Relaxed point defects in MgTe (P63mc)

Each is one defect in a periodic cell, named by the atoms that it adds and removes. Nearby atoms may have rearranged, and its site needn't be the most stable one. Unless it was free, the lattice is the bulk crystal's, which may come from another functional.

One Te vacancy (Mg24Te23, charge -2), relaxed in r2SCAN:
47
Lattice="9.1568 0 -7.4529 -4.5784 7.93 -7.4529 4.5784 7.93 7.4529" pbc="T T T"
Mg 6.435 9.329 -11.787
Te 6.785 9.272 -8.659
Te 4.561 5.276 -8.415
Te 2.354 9.262 -8.406
Mg 6.871 6.657 -7.552
Mg 9.048 10.528 -7.544
Mg 0.059 10.554 -7.495
Mg 4.607 10.599 -7.457
Mg 4.633 2.642 -7.444
Mg -2.252 6.581 -7.428
Mg 2.293 6.635 -7.445
Mg 9.39 2.336 -6.741
Te 4.617 2.675 -4.66
Te 6.797 6.748 -4.733
Te -0.058 10.554 -4.686
Te 9.16 10.572 -4.691
Te -2.193 6.498 -4.621
Te 2.227 6.608 -4.613
Te 4.567 10.689 -4.626
Te 6.973 14.856 -4.578
Mg 2.364 1.302 -3.761
Mg 7.394 2.084 -3.804
Mg 4.591 5.328 -3.787
Mg 9.144 13.262 -3.795
Mg 4.692 13.387 -3.77
Mg 8.71 4.784 -3.737
Mg 11.415 9.137 -3.665
Mg 2.251 9.29 -3.743
Mg 6.842 9.324 -3.731
Mg 0.025 5.146 -3.554
Te 2.373 1.265 -0.98
Te 4.562 5.304 -0.944
Te 9.191 5.332 -0.874
Te 2.254 9.204 -0.91
Te 6.883 9.249 -0.915
Te -0.01 13.22 -0.904
Te 4.608 13.187 -0.945
Te 11.575 9.319 -0.84
Te -0.012 5.068 -0.723
Mg 6.877 6.581 0
Mg 4.565 10.547 0.005
Mg 2.229 6.538 0.087
Mg 11.451 6.682 0.08
Te 6.834 6.579 2.808
Te 4.573 10.47 2.813
Te 2.085 6.449 2.896
Mg 4.488 5.26 3.718

One Te vacancy (Mg24Te23, charge -1, atomic moments summing to 0.3 μB), relaxed in r2SCAN:
47
Lattice="9.1568 0 -7.4529 -4.5784 7.93 -7.4529 4.5784 7.93 7.4529" pbc="T T T"
Mg 6.495 9.374 -11.603
Te 6.791 9.27 -8.61
Te 2.354 9.281 -8.453
Te 4.556 5.267 -8.41
Mg 2.292 6.643 -7.479
Mg 6.856 6.637 -7.54
Mg 9.072 10.535 -7.526
Mg 4.618 2.638 -7.422
Mg 4.599 10.581 -7.429
Mg 9.297 2.471 -6.844
Te 6.842 6.655 -4.712
Te -0.077 10.571 -4.688
Te 9.161 10.554 -4.682
Te 4.66 2.668 -4.623
Te -2.252 6.573 -4.625
Te 2.226 6.622 -4.645
Te 4.573 10.644 -4.616
Te 6.95 14.793 -4.616
Mg 7.357 1.864 -3.86
Mg 8.891 4.856 -3.785
Mg 4.563 5.333 -3.776
Mg 9.134 13.238 -3.786
Mg 4.668 13.345 -3.756
Mg 2.355 1.328 -3.702
Mg 11.431 9.168 -3.663
Mg 2.236 9.284 -3.733
Mg 6.862 9.266 -3.724
Mg -0.004 5.204 -3.606
Te 2.314 1.299 -0.894
Te 4.558 5.308 -0.943
Te 9.169 5.285 -0.931
Te 2.259 9.213 -0.911
Te 6.888 9.242 -0.911
Te -0.007 13.213 -0.915
Te 4.599 13.193 -0.94
Te -0.013 5.111 -0.763
Te 11.556 9.306 -0.826
Mg 4.63 2.639 -0.049
Mg 6.874 6.582 -0.006
Mg 11.44 6.644 0.032
Mg 4.572 10.546 0.005
Mg 2.315 14.506 0.019
Mg 2.239 6.558 0.066
Te 6.854 6.609 2.81
Te 4.583 10.505 2.822
Te 2.126 6.47 2.881
Mg 4.527 5.278 3.717

One Te vacancy (Mg24Te23, charge -3, atomic moments summing to 0.2 μB), relaxed in r2SCAN:
47
Lattice="9.1568 0 -7.4529 -4.5784 7.93 -7.4529 4.5784 7.93 7.4529" pbc="T T T"
Mg 6.119 9.339 -11.647
Mg 4.595 5.35 -11.237
Te 6.808 9.272 -8.538
Te 4.575 5.28 -8.4
Te 2.27 9.252 -8.306
Mg -2.286 6.639 -7.463
Mg 6.882 6.667 -7.503
Mg 9.071 10.535 -7.494
Mg 4.573 10.601 -7.488
Mg 4.668 2.632 -7.437
Mg 2.293 6.621 -7.433
Mg -0.037 10.53 -7.418
Mg 9.345 2.558 -6.691
Te -2.209 6.544 -4.669
Te 6.844 6.718 -4.69
Te 9.183 10.583 -4.656
Te 4.755 2.631 -4.648
Te 2.297 6.586 -4.613
Te -0.193 10.517 -4.619
Te 4.538 10.663 -4.633
Te 6.955 14.773 -4.574
Mg 8.804 4.659 -3.89
Mg 2.434 1.328 -3.781
Mg 4.651 5.272 -3.764
Mg 2.189 9.291 -3.78
Mg 4.675 13.348 -3.781
Mg 7.639 1.925 -3.7
Mg 0.016 5.199 -3.663
Mg 11.455 9.151 -3.673
Mg 6.839 9.316 -3.749
Te 2.289 1.317 -1.004
Te -0.028 5.168 -0.861
Te 4.566 5.283 -0.922
Te 9.196 5.33 -0.923
Te 2.26 9.22 -0.935
Te 6.897 9.257 -0.921
Te 11.588 9.314 -0.862
Te -0.016 13.217 -0.919
Te 4.588 13.203 -0.944
Mg 2.221 6.55 0.043
Mg 6.898 6.572 -0.015
Mg 4.568 10.553 -0.019
Mg 11.439 6.679 0.079
Te 6.832 6.581 2.799
Te 4.617 10.483 2.782
Te 2.11 6.487 2.852
Mg 4.477 5.247 3.697

One Mg vacancy (Mg23Te24, charge -2), relaxed in r2SCAN:
47
Lattice="9.1568 0 -7.4529 -4.5784 7.93 -7.4529 4.5784 7.93 7.4529" pbc="T T T"
Mg 4.602 5.311 -11.183
Mg 6.787 9.3 -11.191
Te 4.582 5.27 -8.371
Te 2.263 9.243 -8.366
Te 6.866 9.234 -8.361
Mg 6.964 6.546 -7.497
Mg 2.29 6.592 -7.463
Mg -2.295 6.712 -7.49
Mg 4.566 10.564 -7.484
Mg 9.15 10.58 -7.461
Te 4.584 2.628 -4.654
Te 9.171 2.649 -4.728
Te -2.263 6.623 -4.655
Te 6.89 6.605 -4.654
Te -0.001 10.575 -4.654
Te 4.589 10.582 -4.656
Te 6.88 14.558 -4.651
Te 2.295 6.603 -4.649
Te 9.183 10.582 -4.649
Mg 6.961 1.389 -3.744
Mg 9.181 5.193 -3.742
Mg 4.599 5.271 -3.735
Mg 6.892 9.245 -3.737
Mg 2.284 9.256 -3.735
Mg 4.594 13.241 -3.733
Mg 2.305 1.342 -3.608
Mg -0.006 5.297 -3.61
Mg 11.466 9.247 -3.609
Te 2.171 1.37 -0.88
Te -0.003 5.159 -0.882
Te 4.556 5.273 -0.922
Te 9.149 5.289 -0.911
Te 2.286 9.245 -0.926
Te 6.85 9.252 -0.927
Te 11.527 9.304 -0.879
Te -0.013 13.223 -0.922
Te 4.559 13.209 -0.925
Mg 4.468 2.572 -0.044
Mg 2.18 6.556 -0.041
Mg 6.843 6.597 -0.008
Mg 11.426 6.714 -0.042
Mg 9.231 10.5 -0.037
Mg 4.566 10.57 0.033
Te 2.285 6.631 2.794
Te 6.871 6.627 2.805
Te 4.589 10.585 2.811
Mg 4.564 5.297 3.718

One Mg vacancy (Mg23Te24, charge -1, atomic moments summing to 0.6 μB), relaxed in r2SCAN:
47
Lattice="9.1568 0 -7.4529 -4.5784 7.93 -7.4529 4.5784 7.93 7.4529" pbc="T T T"
Mg 4.6 5.302 -11.184
Mg 6.835 9.278 -11.226
Te 4.574 5.28 -8.373
Te 6.852 9.24 -8.397
Te 2.259 9.255 -8.384
Mg 4.64 2.613 -7.461
Mg 2.279 6.598 -7.462
Mg 6.92 6.567 -7.482
Mg -2.293 6.679 -7.478
Mg 4.564 10.569 -7.468
Te 9.16 2.67 -4.712
Te 6.875 6.617 -4.656
Te 0.01 10.58 -4.661
Te 4.589 10.581 -4.653
Te 6.882 14.552 -4.652
Te 4.568 2.637 -4.64
Te -2.256 6.606 -4.643
Te 2.281 6.604 -4.643
Te 9.186 10.575 -4.646
Mg 6.91 1.364 -3.758
Mg 4.588 5.286 -3.733
Mg 9.17 5.257 -3.745
Mg 2.29 9.253 -3.734
Mg 6.889 9.253 -3.731
Mg 11.484 9.261 -3.657
Mg 4.589 13.236 -3.732
Mg 2.289 1.327 -3.623
Mg 0.003 5.267 -3.628
Te 2.153 1.359 -0.869
Te -0.016 5.167 -0.854
Te 4.558 5.28 -0.924
Te 9.16 5.295 -0.922
Te 2.284 9.228 -0.927
Te 6.877 9.25 -0.924
Te 11.53 9.294 -0.887
Te 0 13.207 -0.921
Te 4.56 13.209 -0.927
Mg 4.473 2.599 -0.037
Mg 2.214 6.56 -0.012
Mg 6.849 6.599 -0.004
Mg 11.459 6.669 -0.023
Mg -0.007 10.566 -0.011
Mg 4.574 10.564 0.011
Te 2.297 6.632 2.811
Te 6.874 6.625 2.806
Te 4.599 10.579 2.797
Mg 4.58 5.293 3.722

One interstitial Te atom (Mg24Te25, charge -2), relaxed in r2SCAN:
49
Lattice="9.1568 0 -7.4529 -4.5784 7.93 -7.4529 4.5784 7.93 7.4529" pbc="T T T"
Te 4.568 7.926 -13.114
Mg 4.576 5.58 -11.392
Mg 2.551 9.118 -11.392
Mg 6.633 9.109 -11.395
Te 4.577 5.326 -8.501
Te 2.329 9.215 -8.502
Te 6.815 9.222 -8.496
Mg 2.243 6.56 -7.569
Mg 6.91 6.588 -7.556
Mg 4.56 10.616 -7.559
Mg 0.052 10.524 -7.541
Mg 9.083 10.545 -7.538
Mg 9.194 2.478 -7.165
Mg -2.455 6.649 -7.161
Mg 6.97 14.643 -7.148
Te 4.734 2.596 -4.732
Te 2.471 6.516 -4.733
Te 6.901 6.798 -4.72
Te -0.105 10.483 -4.73
Te 4.421 10.483 -4.723
Te 9.144 10.732 -4.728
Te 9.188 3.216 -4.391
Te -1.787 6.336 -4.388
Te 6.362 14.259 -4.372
Mg 4.768 5.247 -3.797
Mg 2.174 9.129 -3.793
Mg 6.834 9.427 -3.793
Mg 0.412 5.061 -3.557
Mg 9.202 5.756 -3.554
Mg 4.157 12.994 -3.55
Te 2.367 1.304 -1.005
Te 4.615 5.274 -0.98
Te 2.25 9.206 -0.976
Te 6.839 9.285 -0.975
Te 11.408 9.317 -1.002
Te -0.061 13.151 -1.002
Te 0.084 5.143 -0.789
Te 9.22 5.43 -0.786
Te 4.397 13.191 -0.78
Mg 9.16 10.632 -0.087
Mg 2.308 6.578 0.003
Mg 6.862 6.635 0.002
Mg 4.534 10.546 0.008
Te 6.677 6.542 2.781
Te 2.339 6.826 2.776
Te 4.749 10.465 2.786
Mg 4.411 5.199 3.693
Mg 7.045 9.156 3.69
Mg 2.309 9.462 3.696

One interstitial Te atom (Mg24Te25, charge -1, atomic moments summing to 0.6 μB), loosely relaxed in r2SCAN:
49
Lattice="9.1568 0 -7.4529 -4.5784 7.93 -7.4529 4.5784 7.93 7.4529" pbc="T T T"
Te 4.667 8.082 -13.002
Mg 4.55 5.491 -11.292
Mg 2.425 9.118 -11.303
Mg 6.729 9.128 -11.337
Te 4.574 5.319 -8.452
Te 2.321 9.223 -8.46
Te 6.836 9.251 -8.486
Mg 6.893 6.613 -7.556
Mg 2.247 6.569 -7.542
Mg 4.57 10.607 -7.54
Mg 9.108 10.565 -7.5
Mg 9.216 2.572 -7.337
Mg -2.358 6.674 -7.25
Mg 6.973 14.67 -7.186
Te 4.697 2.61 -4.723
Te 2.4 6.523 -4.719
Te 6.857 6.779 -4.73
Te -0.089 10.522 -4.705
Te 4.438 10.469 -4.719
Te 9.144 10.686 -4.694
Te 9.119 3.136 -4.496
Te -1.886 6.292 -4.45
Te 6.432 14.273 -4.434
Mg 4.707 5.26 -3.789
Mg 2.178 9.141 -3.774
Mg 6.831 9.397 -3.769
Mg 0.352 5.009 -3.624
Mg 9.133 5.732 -3.582
Mg 4.212 12.989 -3.591
Te 2.383 1.325 -1.017
Te 4.615 5.288 -0.979
Te 2.253 9.225 -0.964
Te 6.858 9.265 -0.963
Te 11.435 9.309 -0.981
Te 0.065 5.218 -0.862
Te -0.03 13.213 -0.918
Te 9.236 5.395 -0.828
Te 4.451 13.18 -0.825
Mg 4.631 2.632 -0.065
Mg 9.161 10.613 -0.073
Mg 2.316 6.593 -0.012
Mg 6.879 6.614 -0.005
Mg 4.55 10.534 -0.003
Te 6.71 6.53 2.783
Te 2.305 6.742 2.78
Te 4.715 10.409 2.776
Mg 4.44 5.233 3.746
Mg 7.03 9.15 3.672
Mg 2.294 9.38 3.698

One interstitial Mg atom (Mg25Te24, charge +1, atomic moments summing to 0.3 μB), loosely relaxed in r2SCAN:
49
Lattice="9.1568 0 -7.4529 -4.5784 7.93 -7.4529 4.5784 7.93 7.4529" pbc="T T T"
Mg 4.578 7.936 -9.795
Te 4.572 5.305 -8.436
Te 2.305 9.237 -8.441
Te 6.847 9.228 -8.432
Mg 2.207 6.56 -7.44
Mg 6.939 6.551 -7.435
Mg 4.577 10.652 -7.435
Te 4.526 2.686 -4.701
Te 9.173 2.671 -4.688
Te -2.241 6.596 -4.694
Te 2.289 6.629 -4.676
Te 6.876 6.596 -4.669
Te 9.169 10.519 -4.697
Te 0.075 10.618 -4.704
Te 4.61 10.571 -4.673
Te 6.842 14.533 -4.69
Mg 6.801 1.373 -3.88
Mg -2.195 9.293 -3.872
Mg 9.169 13.151 -3.876
Mg 0.029 5.27 -3.752
Mg 4.572 5.317 -3.76
Mg 6.876 9.231 -3.752
Mg 2.327 9.262 -3.758
Mg 4.562 13.215 -3.756
Mg 9.178 5.305 -3.749
Te 0.03 5.267 -0.958
Te 4.595 5.299 -0.97
Te 9.141 5.311 -0.955
Te 2.275 9.219 -0.968
Te 6.845 9.259 -0.961
Te 4.552 13.182 -0.962
Te 2.306 1.308 -0.947
Te 11.441 9.267 -0.942
Te -0.02 13.208 -0.943
Mg 0.014 2.632 -0.038
Mg 4.549 2.684 -0.04
Mg 2.303 6.591 -0.014
Mg 6.86 6.626 -0.013
Mg 11.43 6.616 -0.038
Mg 4.549 10.549 -0.014
Mg 9.131 10.528 -0.036
Mg 0.044 10.578 -0.033
Mg 2.283 14.521 -0.04
Te 2.309 6.601 2.78
Te 6.876 6.631 2.781
Te 4.572 10.569 2.781
Mg 4.604 5.319 3.71
Mg 2.311 9.229 3.71
Mg 6.848 9.258 3.707

Mg in place of one Te atom (Mg25Te23, charge +4), relaxed in r2SCAN:
48
Lattice="9.1568 0 -7.4529 -4.5784 7.93 -7.4529 4.5784 7.93 7.4529" pbc="T T T"
Mg 4.66 5.211 -11.068
Mg 1.757 8.8 -10.831
Te 6.887 9.487 -8.385
Te 4.658 5.226 -8.23
Te 2.355 9.161 -8.235
Mg 6.845 6.931 -7.563
Mg -2.18 6.562 -7.437
Mg 0.091 10.544 -7.359
Mg 4.547 10.646 -7.425
Mg 9.212 10.654 -7.307
Mg 6.945 14.539 -7.324
Mg 2.291 6.54 -7.234
Mg 6.824 3.963 -6.694
Te 4.828 2.694 -4.813
Te 6.91 6.398 -4.757
Te 4.617 10.481 -4.662
Te -2.27 6.575 -4.604
Te 0.15 10.643 -4.596
Te 6.949 14.395 -4.555
Te 2.319 6.6 -4.464
Te 9.17 10.497 -4.509
Mg 6.841 9.175 -3.753
Mg 0.011 5.342 -3.645
Mg 4.569 5.264 -3.59
Mg 2.372 9.262 -3.594
Mg 4.664 13.053 -3.632
Mg 0.155 13.229 -3.55
Mg 9.285 5.905 -3.458
Mg -1.686 8.998 -3.541
Mg 0.205 2.535 -1.506
Te 2.531 1.233 -1.017
Te 6.661 9.064 -0.958
Te 4.561 5.203 -0.849
Te 9.2 5.362 -0.826
Te 2.223 9.2 -0.795
Te 11.482 9.335 -0.778
Te 4.674 13.126 -0.823
Te 0.06 13.267 -0.788
Te -0.091 5.21 -0.722
Mg 8.879 10.38 -0.22
Mg 6.826 6.491 0.104
Mg 2.333 6.571 0.092
Mg 4.501 10.516 0.061
Te 7.015 6.525 2.865
Te 2.476 6.61 2.88
Te 4.71 10.562 3.013
Mg 7.087 9.148 3.633
Mg 2.32 9.234 3.75

Mg in place of one Te atom (Mg25Te23, charge -2), loosely relaxed in r2SCAN:
48
Lattice="9.1568 0 -7.4529 -4.5784 7.93 -7.4529 4.5784 7.93 7.4529" pbc="T T T"
Mg 3.293 9.813 -11.044
Mg 6.197 8.815 -10.903
Te 4.58 5.295 -8.409
Te 2.278 9.334 -8.294
Te 6.854 9.217 -8.15
Mg 2.307 6.674 -7.496
Mg 4.672 2.657 -7.445
Mg 6.858 6.556 -7.355
Mg -0.103 10.513 -7.38
Mg 9.16 10.55 -7.399
Mg 4.551 10.602 -7.327
Mg 6.916 14.619 -7.316
Mg 10.128 3.175 -5.059
Te -2.263 6.435 -4.811
Te 4.889 2.633 -4.675
Te 2.289 6.625 -4.688
Te 6.717 6.736 -4.57
Te -0.358 10.446 -4.566
Te 9.164 10.551 -4.601
Te 4.462 10.661 -4.517
Te 6.966 14.781 -4.541
Mg 0.016 5.201 -3.916
Mg 9.149 13.229 -3.786
Mg 4.659 13.363 -3.787
Mg 4.533 5.229 -3.73
Mg 2.103 9.278 -3.722
Mg 6.794 9.349 -3.695
Mg 8.536 4.921 -3.434
Te 2.372 1.248 -1.192
Te -0.096 5.368 -1.154
Te 11.51 9.25 -0.998
Te 4.609 13.216 -0.958
Te 4.51 5.25 -0.886
Te 2.264 9.19 -0.896
Te 6.91 9.252 -0.882
Te -0.051 13.179 -0.932
Te 9.175 5.359 -0.685
Mg 0.133 2.695 -0.19
Mg 4.574 10.559 -0.06
Mg 2.267 14.54 -0.142
Mg 2.159 6.496 0.036
Mg 6.805 6.586 0.044
Te 4.644 10.436 2.733
Te 2.021 6.394 2.843
Te 6.773 6.532 2.824
Mg 7.104 9.24 3.498
Mg 4.418 5.205 3.701
Mg 2.302 9.094 3.666

Mg in place of one Te atom (Mg25Te23, charge -4), loosely relaxed in r2SCAN:
48
Lattice="9.1568 0 -7.4529 -4.5784 7.93 -7.4529 4.5784 7.93 7.4529" pbc="T T T"
Mg 4.737 9.041 -12.121
Mg 4.591 5.528 -11.178
Mg 4.521 10.415 -9.221
Te 4.563 5.371 -8.354
Te 2.046 9.231 -8.302
Te 6.98 9.255 -8.172
Mg 2.221 6.648 -7.427
Mg -2.316 6.717 -7.355
Mg 6.924 6.616 -7.344
Mg 9.164 10.661 -7.329
Mg 9.022 2.714 -6.981
Te 4.387 2.781 -4.726
Te 4.683 10.544 -4.715
Te 7.029 6.529 -4.573
Te -2.164 6.734 -4.574
Te 2.327 6.674 -4.607
Te 0.291 10.757 -4.581
Te 9.19 10.734 -4.538
Te 6.762 14.653 -4.54
Mg 9.186 4.062 -4.26
Mg 6.878 9.215 -3.787
Mg 2.287 1.334 -3.663
Mg 6.845 1.86 -3.714
Mg 0.043 5.267 -3.731
Mg 4.666 5.392 -3.739
Mg 11.402 9.215 -3.713
Mg 2.503 9.323 -3.674
Mg 4.591 13.097 -3.734
Mg -2.151 10.016 -3.501
Te 2.182 1.402 -0.895
Te 9.15 5.247 -0.919
Te -0.004 5.255 -0.943
Te 4.552 5.324 -0.903
Te 6.844 9.21 -0.927
Te 2.266 9.261 -0.857
Te 11.403 9.264 -0.924
Te 4.509 13.198 -0.87
Te -0.039 13.306 -0.838
Mg 9.126 10.6 -0.078
Mg 6.953 6.524 0.019
Mg 4.581 10.548 0.02
Mg 4.46 2.68 0.1
Mg 2.241 6.593 0.083
Mg 11.288 6.612 0.105
Te 2.192 6.587 2.847
Te 4.558 10.538 2.818
Te 6.895 6.646 2.85
Mg 4.54 5.45 3.77

Mg in place of one Te atom (Mg25Te23, charge +1, atomic moments summing to 0.2 μB), relaxed in r2SCAN:
48
Lattice="9.1568 0 -7.4529 -4.5784 7.93 -7.4529 4.5784 7.93 7.4529" pbc="T T T"
Te 6.821 9.247 -8.473
Te 4.539 5.293 -8.355
Te 2.354 9.286 -8.364
Mg 4.569 2.704 -7.373
Mg 6.791 6.64 -7.442
Mg 2.288 6.65 -7.393
Mg 9.09 10.523 -7.428
Mg 0.09 10.618 -7.417
Mg 4.611 10.582 -7.354
Mg 6.87 14.483 -7.376
Mg 9.329 2.671 -5.794
Te 4.636 2.716 -4.585
Te -2.271 6.503 -4.583
Te 2.262 6.665 -4.574
Te 6.803 6.712 -4.641
Te 0.007 10.555 -4.625
Te 9.122 10.564 -4.607
Te 4.588 10.663 -4.553
Te 6.922 14.754 -4.582
Mg -2.361 9.214 -3.88
Mg 2.483 1.225 -3.684
Mg 7.102 1.66 -3.708
Mg 8.86 5.067 -3.688
Mg 4.564 5.367 -3.69
Mg 11.279 9.085 -3.665
Mg -0.051 13.172 -3.667
Mg 9.105 13.222 -3.707
Mg 4.655 13.321 -3.664
Mg 0.032 5.334 -3.613
Mg 2.303 9.313 -3.63
Mg 6.833 9.304 -3.615
Mg 0.037 2.538 -1.653
Te 4.587 5.31 -0.883
Te 9.15 5.271 -0.888
Te -0.014 13.179 -0.865
Te 2.337 1.289 -0.822
Te 2.276 9.218 -0.805
Te 11.47 9.248 -0.793
Te 6.882 9.251 -0.801
Te 4.597 13.213 -0.845
Te -0.008 5.135 -0.684
Mg 4.574 10.568 0.023
Mg 2.323 6.571 0.121
Mg 6.885 6.588 0.075
Mg 2.273 14.453 0.073
Te 2.136 6.427 2.912
Te 6.849 6.559 2.875
Te 4.593 10.484 2.994

Mg in place of one Te atom (Mg25Te23, charge -1, atomic moments summing to 0.3 μB), relaxed in r2SCAN:
48
Lattice="9.1568 0 -7.4529 -4.5784 7.93 -7.4529 4.5784 7.93 7.4529" pbc="T T T"
Mg 3.174 9.783 -11.079
Mg 6.362 8.974 -10.88
Te 4.552 5.281 -8.398
Te 2.272 9.334 -8.303
Te 6.809 9.205 -8.133
Mg 2.289 6.669 -7.494
Mg 4.665 2.647 -7.449
Mg 6.831 6.526 -7.359
Mg -0.112 10.517 -7.404
Mg 9.14 10.542 -7.408
Mg 4.519 10.581 -7.271
Mg 6.926 14.618 -7.31
Mg 10.229 3.258 -5.237
Te -2.333 6.547 -4.78
Te 4.906 2.63 -4.674
Te 2.286 6.619 -4.688
Te 6.792 6.626 -4.555
Te -0.354 10.458 -4.568
Te 9.143 10.541 -4.611
Te 4.484 10.635 -4.473
Te 6.969 14.806 -4.53
Mg -0.036 5.251 -3.939
Mg 9.13 13.215 -3.77
Mg 4.526 5.225 -3.724
Mg 2.123 9.254 -3.695
Mg 6.812 9.269 -3.684
Mg 4.656 13.362 -3.749
Mg 8.739 4.977 -3.367
Te 2.387 1.228 -1.213
Te -0.122 5.379 -1.174
Te 11.498 9.236 -1.007
Te 4.498 5.247 -0.886
Te 2.246 9.183 -0.879
Te 6.903 9.236 -0.871
Te -0.059 13.171 -0.918
Te 4.589 13.212 -0.931
Te 9.172 5.334 -0.638
Mg 0.136 2.686 -0.331
Mg 4.566 10.549 -0.058
Mg 2.254 14.538 -0.128
Mg 2.144 6.487 0.006
Mg 6.784 6.584 0.044
Te 4.625 10.463 2.742
Te 2.029 6.365 2.838
Te 6.781 6.528 2.822
Mg 7.093 9.241 3.482
Mg 4.445 5.217 3.728
Mg 2.281 9.112 3.658

Mg in place of one Te atom (Mg25Te23, charge -3, atomic moments summing to 0.3 μB), loosely relaxed in r2SCAN:
48
Lattice="9.1568 0 -7.4529 -4.5784 7.93 -7.4529 4.5784 7.93 7.4529" pbc="T T T"
Mg 4.718 9.242 -12.091
Mg 4.583 5.444 -11.175
Mg 7.056 10.042 -10.863
Mg 4.52 10.405 -9.081
Te 4.551 5.335 -8.354
Te 2.058 9.207 -8.24
Te 6.971 9.225 -8.13
Mg 2.224 6.606 -7.398
Mg -2.316 6.709 -7.381
Mg 6.894 6.576 -7.342
Mg 9.185 10.64 -7.342
Mg 9.047 2.726 -7.08
Te 4.377 2.764 -4.729
Te 4.71 10.58 -4.716
Te 7.011 6.474 -4.575
Te 2.279 6.674 -4.59
Te -2.291 6.857 -4.58
Te 0.296 10.742 -4.582
Te 9.196 10.683 -4.554
Te 6.854 14.731 -4.576
Mg 9.165 4.144 -4.139
Mg 6.883 9.189 -3.789
Mg 2.241 1.356 -3.693
Mg -0.061 5.338 -3.737
Mg 4.613 5.37 -3.743
Mg 11.404 9.16 -3.729
Mg 2.525 9.339 -3.685
Mg 4.668 13.145 -3.723
Mg 6.769 1.864 -3.597
Te 9.172 5.248 -1.008
Te 2.184 1.394 -0.918
Te -0.022 5.266 -0.948
Te 4.561 5.3 -0.911
Te 2.279 9.249 -0.87
Te 6.844 9.197 -0.937
Te 11.42 9.248 -0.941
Te 4.514 13.2 -0.873
Te -0.016 13.277 -0.868
Mg 9.132 10.565 -0.08
Mg 6.955 6.512 -0.01
Mg 4.585 10.542 0.011
Mg 4.449 2.675 0.105
Mg 2.255 6.586 0.055
Mg 11.332 6.598 0.059
Te 2.208 6.512 2.825
Te 6.955 6.661 2.821
Te 4.515 10.588 2.812
Mg 4.61 5.442 3.739

One interstitial Mg atom (Mg49Te48, charge +2), relaxed in r2SCAN:
97
Lattice="0 0 14.9058 13.7352 7.93 0 0 15.86 0" pbc="T T T"
Te 0.006 10.374 2.703
Te 8.993 10.67 2.702
Te 4.75 18.594 2.706
Te 2.299 6.544 2.761
Te 6.918 6.641 2.76
Te 4.527 10.594 2.761
Te 11.447 14.476 2.762
Te 6.822 14.568 2.762
Te 9.214 18.525 2.761
Te 0.01 2.515 2.876
Te 2.187 14.591 2.875
Te 11.554 22.528 2.874
Mg 11.202 9.398 3.568
Mg 0.001 12.922 3.576
Mg 2.548 17.313 3.586
Mg 0.005 5.272 3.721
Mg 4.631 5.345 3.707
Mg 2.325 9.17 3.707
Mg 6.791 9.26 3.705
Mg 4.574 13.215 3.721
Mg 9.112 13.281 3.707
Mg 11.418 17.103 3.707
Mg 6.954 17.187 3.707
Mg 9.165 21.149 3.716
Mg 13.73 7.927 4.824
Te 11.532 9.192 6.411
Te 2.19 17.114 6.423
Te 13.722 21.243 6.416
Te 4.544 5.27 6.5
Te 6.886 9.221 6.498
Te 2.294 9.273 6.5
Te 4.597 13.193 6.506
Te 9.183 13.204 6.501
Te 13.731 13.234 6.506
Te 6.841 17.149 6.5
Te 11.429 17.202 6.501
Te 9.122 21.123 6.5
Mg 2.281 6.631 7.444
Mg 6.836 6.582 7.445
Mg 4.605 10.551 7.444
Mg 9.139 10.576 7.414
Mg 6.887 14.51 7.446
Mg 11.448 14.561 7.445
Mg 4.588 18.501 7.416
Mg 9.121 18.483 7.446
Mg 13.729 18.477 7.415
Mg 11.349 6.555 7.501
Mg 13.729 10.659 7.506
Mg 2.361 14.471 7.505
Te 2.273 6.599 10.229
Te 6.869 6.589 10.23
Te 4.582 10.575 10.229
Te 9.181 10.553 10.199
Te 6.856 14.518 10.23
Te 11.459 14.528 10.229
Te 4.55 18.48 10.2
Te 9.146 18.507 10.231
Te 13.732 18.525 10.199
Te 11.448 6.608 10.264
Te 13.734 10.557 10.269
Te 2.277 14.531 10.267
Mg 4.568 5.279 11.121
Mg 2.29 9.248 11.12
Mg 6.868 9.239 11.119
Mg 9.16 13.212 11.12
Mg 6.861 17.167 11.12
Mg 11.439 17.178 11.119
Mg -0.001 5.285 11.181
Mg 11.439 9.248 11.19
Mg 4.58 13.202 11.179
Mg 2.291 17.173 11.187
Mg 9.146 21.137 11.178
Mg 13.728 21.135 11.187
Te 4.591 5.296 13.92
Te 2.299 9.229 13.919
Te 6.852 9.248 13.919
Te 9.149 13.229 13.919
Te 6.888 17.176 13.919
Te 11.439 17.16 13.919
Te 0.003 5.252 13.991
Te 11.443 9.253 14.001
Te 0 13.205 13.997
Te 4.556 13.224 13.989
Te 2.301 17.177 13.998
Te 9.182 21.156 13.988
Mg 0.002 10.517 14.795
Mg 9.115 10.597 14.794
Mg 4.626 18.523 14.798
Mg 0.007 2.617 14.888
Mg 2.302 6.595 14.854
Mg 6.872 6.616 14.852
Mg 4.57 10.564 14.853
Mg 2.274 14.541 14.889
Mg 6.867 14.545 14.854
Mg 11.441 14.526 14.854
Mg 9.17 18.495 14.852
Mg 11.464 22.475 14.887
